Relaxed surfaces of La3BaSbSi3O13 (P21)

Miller indices refer to the conventional cell with roughly a = 9.8 Å, b = 7.3 Å, c = 9.7 Å, beta = 119.6°. A slab's termination, or an adsorbate's site, needn't be the most stable one. Unless it was free, the lattice is the bulk crystal's, which may come from another functional.

A (010) slab (4 Ba, 12 La, 52 O, 4 Sb and 12 Si atoms), relaxed in r2SCAN with the first 38 atoms held:
84
Lattice="9.75 0 0 4.8078 8.5486 0 0 0 30.6599" pbc="T T F"
O 10.413 2.951 12.279
O 6.952 6.571 12.306
O 9.728 0.248 13.024
Sb 8.771 1.944 13.038
O 5.623 1.318 13.227
O 3.069 2.675 13.331
La 3.721 6.588 13.35
La 2.455 0.146 13.383
O 5.437 4.596 13.355
Si 10.786 8.3 13.411
Si 11.411 3.423 13.537
Si 6.733 5.556 13.539
O 11.507 5.043 13.572
O 9.378 7.483 13.624
O 8.084 4.771 13.922
O 6.292 6.675 14.736
O 11.711 7.858 14.703
O 10.632 2.923 14.867
Ba 5.056 2.834 15.325
La 9.78 5.629 15.335
O 2.951 0.818 15.818
O 7.606 1.978 16.019
O 4.144 5.598 15.991
O 4.83 8.301 16.736
Sb 5.787 6.605 16.751
O 8.935 7.23 16.939
O 11.489 5.874 17.043
Si 3.771 0.248 17.123
La 10.837 1.961 17.062
O 9.121 3.952 17.067
La 12.103 8.402 17.095
Si 3.147 5.126 17.249
O 5.18 1.066 17.337
Si 7.825 2.993 17.251
O 3.051 3.506 17.284
O 6.474 3.778 17.635
O 2.847 0.691 18.415
O 8.266 1.874 18.449
Ba 5.06 2.899 7.954
O 2.994 1.044 8.53
O 7.45 1.904 8.515
O 4.465 5.465 8.569
O 9.298 3.602 9.529
O 11.739 6.019 9.602
O 9.34 7.528 9.638
Si 7.862 2.896 9.742
Si 3.311 5.17 9.729
O 4.789 8.22 9.702
Si 3.858 0.414 9.76
Sb 5.773 6.549 9.835
La 11.888 8.365 9.823
La 1.132 1.865 9.857
O 3.123 3.579 9.928
O 5.188 1.381 9.963
O 6.612 3.859 10.127
O 8.154 1.816 11.024
O 4.26 5.722 11.027
O 2.912 0.716 11.083
Ba 9.511 5.652 11.326
La 4.855 2.961 11.693
O 11.629 7.727 12.112
O 4.004 5.694 18.503
Ba 9.53 5.733 19.012
La 4.87 2.93 19.288
O 11.611 7.695 19.411
O 7.088 6.49 19.646
O 10.401 2.975 19.737
O 9.649 0.332 20.367
Sb 8.703 2.022 20.436
O 6.033 1.356 20.609
La 2.353 0.078 20.667
La 3.857 6.626 20.687
O 2.983 2.515 20.835
O 5.553 4.605 20.774
O 11.686 5.062 20.762
Si 10.91 8.306 20.771
Si 11.439 3.455 20.972
Si 6.763 5.656 21.029
O 9.419 7.639 21.019
O 8.189 5.068 21.577
O 6.13 6.857 21.956
O 11.758 7.599 22.005
O 10.625 3.454 22.37
La 10.125 5.732 22.509

A (001) slab (4 Ba, 12 La, 52 O, 4 Sb and 12 Si atoms), relaxed in r2SCAN with the first 50 atoms held:
84
Lattice="7.4246 0 0 0 9.8744 0 0 0 34.5733" pbc="T T F"
Si 5.526 6.553 12.235
O 2.027 8.09 12.269
O 1.733 4.1 12.841
O 1.974 1.393 12.891
O 5.686 3.372 13.242
O 5.445 0.665 13.291
O 5.739 6.55 13.863
Si 1.813 8.087 13.897
Si 5.652 2.017 14.135
O 0.508 8.991 14.322
La 0.025 4.744 14.443
O 1.629 6.553 14.374
O 3.105 8.933 14.476
Ba 3.727 4.957 14.641
O 6.981 1.974 15.06
La 5.498 8.658 15.088
O 4.393 2.108 15.236
La 1.752 1.039 15.364
O 1.757 3.622 15.853
O 6.037 4.85 16.341
O 4.421 6.974 16.421
O 6.851 7.395 16.939
Si 5.654 6.205 17.118
O 5.139 0.111 17.182
Sb 5.153 2.059 17.162
Sb 1.441 7.587 17.412
O 1.426 9.534 17.392
Si 1.941 3.44 17.455
O 3.139 2.25 17.634
O 0.709 2.671 18.153
O 2.325 4.796 18.232
O 5.469 6.023 18.72
La 5.464 8.606 19.209
O 0.681 7.537 19.338
La 1.785 0.988 19.485
O 3.269 7.671 19.513
Ba 0.015 4.688 19.932
O 6.818 0.712 20.098
La 3.738 4.901 20.13
O 5.341 3.092 20.199
O 4.22 0.654 20.251
Si 1.939 7.628 20.438
Si 5.526 1.558 20.676
O 2.027 3.095 20.71
O 1.974 6.273 21.331
O 1.733 8.98 21.282
O 5.445 5.545 21.732
O 5.686 8.252 21.683
O 5.739 1.555 22.304
Si 1.813 3.093 22.338
O 6.178 2.678 8.711
Sb 0.826 2.739 8.884
O 4.46 0.284 9.088
O 7.303 0.438 9.084
Si 5.838 1.078 9.243
O 0.901 4.653 9.417
O 5.662 1.454 10.87
O 0.695 2.515 10.927
La 5.542 3.749 10.871
O 3.301 2.854 11.09
La 1.775 5.822 11.14
La 3.888 0.086 11.471
O 6.864 5.757 11.712
Ba 0.069 9.742 11.665
O 4.223 5.666 11.776
O 5.365 8.091 11.755
Si 1.962 2.726 11.971
Si 5.675 6.919 22.602
O 1.653 1.554 22.818
O 0.511 3.979 22.797
O 3.152 3.889 22.862
Ba 3.782 9.778 22.909
La 0.175 9.559 23.102
La 5.487 3.823 23.434
O 7.014 6.791 23.484
O 4.408 7.13 23.646
La 1.829 5.896 23.702
O 1.95 8.191 23.704
O 4.613 4.993 25.156
Si 2.125 8.567 25.33
O 3.59 9.207 25.489
O 0.748 9.361 25.486
Sb 4.539 6.907 25.689
O 2.465 6.967 25.862

A (010) slab (4 Ba, 12 La, 52 O, 4 Sb and 12 Si atoms), relaxed in r2SCAN with the first 37 atoms held:
84
Lattice="9.75 0 0 4.8078 8.5486 0 0 0 30.4765" pbc="T T F"
O 9.728 0.248 12.358
Sb 8.771 1.944 12.372
O 5.623 1.318 12.561
La 2.455 0.146 12.717
O 3.069 2.675 12.664
O 5.437 4.596 12.688
La 3.721 6.588 12.683
Si 10.786 8.3 12.745
Si 11.411 3.423 12.871
O 11.507 5.043 12.906
Si 6.733 5.556 12.873
O 9.378 7.483 12.958
O 8.084 4.771 13.256
O 11.711 7.858 14.037
O 6.292 6.675 14.07
O 10.632 2.923 14.2
Ba 5.056 2.834 14.658
La 9.78 5.629 14.669
O 2.951 0.818 15.152
O 4.144 5.598 15.325
O 7.606 1.978 15.352
Sb 5.787 6.605 16.084
O 4.83 8.301 16.07
O 8.935 7.23 16.273
La 10.837 1.961 16.396
O 9.121 3.952 16.401
O 11.489 5.874 16.377
La 12.103 8.402 16.429
Si 3.771 0.248 16.457
Si 7.825 2.993 16.585
O 3.051 3.506 16.618
Si 3.147 5.126 16.583
O 5.18 1.066 16.67
O 6.474 3.778 16.968
O 2.847 0.691 17.749
O 8.266 1.874 17.782
O 3.926 5.626 17.913
O 4.183 5.695 7.903
O 7.736 1.736 7.963
O 9.256 3.677 8.928
O 8.666 7.307 8.879
Si 3.149 5.128 9.048
Si 7.865 2.85 9.109
O 11.564 5.995 9.073
Sb 5.726 6.367 9.078
O 5.048 8.22 9.082
La 12.306 8.286 9.105
O 2.945 3.531 9.242
La 10.737 1.996 9.266
O 5.373 0.992 9.417
Si 4.049 0.159 9.478
O 6.65 3.731 9.667
O 2.94 0.884 10.358
O 8.34 1.764 10.379
O 4.165 5.621 10.357
Ba 9.499 5.59 10.72
La 4.826 2.975 10.922
O 11.639 7.733 11.445
O 10.435 2.935 11.592
O 6.884 6.559 11.586
Ba 9.302 5.549 18.397
La 4.696 3.017 18.502
O 11.869 8.032 18.743
O 6.839 6.362 19.109
O 10.295 3.093 19.349
O 9.775 0.361 19.748
Sb 8.719 1.952 19.788
O 9.488 7.515 19.84
Si 10.846 8.398 19.947
O 5.608 1.411 19.955
O 11.619 5.214 20.107
La 13.514 6.697 20.067
La 7.239 8.504 20.235
O 5.46 4.348 20.327
O 2.877 2.651 20.452
Si 6.559 5.551 20.51
Si 11.34 3.676 20.583
O 8.021 5.132 21.087
O 11.609 7.9 21.312
O 5.81 6.718 21.39
O 10.642 3.815 22.014
La 9.789 6.304 21.961
Ba 4.729 2.14 22.217
O 8.629 8.376 22.197

A (10-1) slab (4 Ba, 12 La, 52 O, 4 Sb and 12 Si atoms), relaxed in r2SCAN with the first 42 atoms held:
84
Lattice="7.4246 0 0 0 9.8079 0 0 0 32.5349" pbc="T T F"
O 1.757 3.136 12.192
La 0.025 4.921 12.44
O 0.709 0.673 12.545
Ba 3.727 4.859 12.724
Si 1.941 1.665 12.851
Si 5.526 7.743 12.872
O 6.037 3.342 13.497
O 5.739 6.34 13.699
O 5.341 8.934 13.95
O 1.629 5.902 13.962
O 2.027 8.496 14.213
O 2.325 1.686 14.414
Si 1.813 7.093 15.039
Si 5.654 3.363 15.06
Ba 0.015 0.169 15.187
O 4.421 4.355 15.367
La 3.738 0.107 15.471
O 5.469 1.892 15.719
O 6.851 4.123 15.993
O 0.508 7.188 16.034
La 5.498 6.359 16.137
O 3.105 7.026 16.062
Sb 1.441 3.814 16.398
O 5.445 8.864 16.841
O 0.681 2.131 17.337
O 1.974 9.58 17.264
O 3.269 2.048 17.541
Si 1.939 1.231 17.975
O 1.426 4.823 18.064
La 5.464 2.786 18.191
La 1.752 7.271 18.219
O 5.139 5.234 18.345
Si 5.652 8.826 18.435
O 6.981 8.008 18.869
O 5.686 0.477 19.146
O 4.393 7.925 19.073
O 1.733 1.193 19.568
Sb 5.153 6.243 20.012
O 6.818 3.03 20.348
La 1.785 3.697 20.273
O 4.22 2.868 20.376
O 3.139 5.934 20.417
Sb 1.753 8.557 8.048
O 5.367 5.053 8.544
O 1.902 4.605 8.766
O 0.523 7.098 8.772
O 2.964 7.194 8.947
Si 1.753 6.064 9.356
O 1.534 0 9.459
Si 5.587 4.029 9.74
La 5.417 7.212 9.717
O 4.861 9.619 9.703
La 1.739 2.544 9.787
O 6.971 3.165 9.936
O 4.37 2.88 10.06
O 5.604 5.115 11.003
O 1.662 6.062 10.966
Sb 5.078 1.137 11.057
O 6.804 7.791 11.825
La 1.798 8.495 11.787
O 3.137 0.976 11.851
O 4.195 7.577 11.904
O 1.766 8.173 20.721
O 0.694 5.757 21.031
La 0.024 0.045 21.092
Ba 3.668 0.126 21.186
Si 5.541 2.938 21.339
Si 1.965 6.701 21.342
O 5.719 8.267 21.808
O 5.73 1.52 22.133
O 1.631 1.304 22.454
O 5.432 4.08 22.502
O 1.982 3.877 22.66
O 2.349 6.658 22.91
Si 5.523 8.326 23.442
Ba 0.027 5.399 23.528
Si 1.82 2.465 23.575
La 3.752 5.033 23.719
O 4.331 9.374 23.817
O 5.322 6.807 24.04
O 6.839 9.165 23.971
La 5.699 1.336 24.407
O 3.271 2.589 24.387
O 0.436 2.683 24.435

A (11-1) slab (4 Ba, 12 La, 52 O, 4 Sb and 12 Si atoms), relaxed in r2SCAN with the first 31 atoms held:
84
Lattice="9.8079 0 0 -4.7795 11.2847 0 0 0 27.7357" pbc="T T F"
Sb 5.994 0.794 11.939
O 2.897 10.872 11.984
O -2.98 8.978 12.145
Si 2.065 6.137 12.695
O 0.228 0.493 12.91
O 2.781 2.142 12.971
O 1.998 7.757 12.995
O 0.205 10.814 13.024
La -0.107 3.003 13.059
O 0.874 5.204 13.265
O 3.468 5.654 13.4
La -2.242 10.912 13.371
Si 3.798 11.219 13.351
O 5.453 3.531 13.504
O 6.466 6.002 13.491
La 4.887 7.728 13.86
O 7.76 1.136 14.067
Si 6.445 4.573 14.231
O 3.836 9.883 14.244
O -0.673 8.099 14.443
O 7.916 3.956 14.525
La 1.331 9.387 14.748
La 3.448 3.66 14.822
O -3.136 9.054 15.001
O 0.944 3.095 15.246
Si -1.665 8.679 15.573
O 5.685 4.659 15.746
Ba -0.169 5.652 15.659
O 1.882 0.722 15.922
O -0.906 10.169 15.861
O 4.574 1.76 16.004
O 0.099 10.743 7.973
O 7.05 1.112 8.774
O 2.523 9.767 8.798
Si 1.478 11.04 8.773
O -0.444 3.265 8.882
O 6.803 4.309 9.427
La 1.424 4.329 9.542
La -1.349 10.007 9.499
Ba 9.296 0.663 9.674
O -3.768 9.619 9.67
Si -1.604 3.825 9.919
O -2.876 7.188 10.335
O -0.159 8.108 10.345
O 3.428 3.149 10.409
O -0.665 5.198 10.435
O 0.823 10.844 10.389
La 2.223 8.614 10.679
Si 6.011 8.489 10.815
O 2.847 0.502 11.01
O 1.099 2.553 11.022
O 2.175 6.037 11.049
Ba 5.167 4.965 11.051
Si 2.643 2.086 11.33
O 8.177 2.871 11.265
O 4.554 7.965 11.336
Sb -1.218 6.867 11.441
La 6.92 2.056 15.962
O 4.007 7.62 16.182
Si 0.939 2.021 16.437
O 2.611 5.332 16.494
O 1.37 7.716 16.484
O 2.17 10.82 16.608
O -0.565 1.522 16.824
Ba 4.835 9.995 16.791
Si 2.745 6.926 16.907
O -1.606 7.865 16.968
Sb 3.585 0.472 17.055
Sb 5.976 5.482 17.635
O 1.598 2.509 17.847
O 7.672 4.368 18.117
O 0.302 5.446 18.221
Si 2.038 11.025 18.243
O 6.66 1.397 18.36
O 4.703 4.321 18.432
O 2.685 6.91 18.543
La 0.131 7.927 18.601
La 2.446 4.545 18.769
O 0.822 10.151 18.821
O 3.514 10.827 18.943
La 8.767 1.879 19.146
Si -0.992 5.082 19.166
O -1.417 6.495 19.769
O -0.5 3.861 20.12
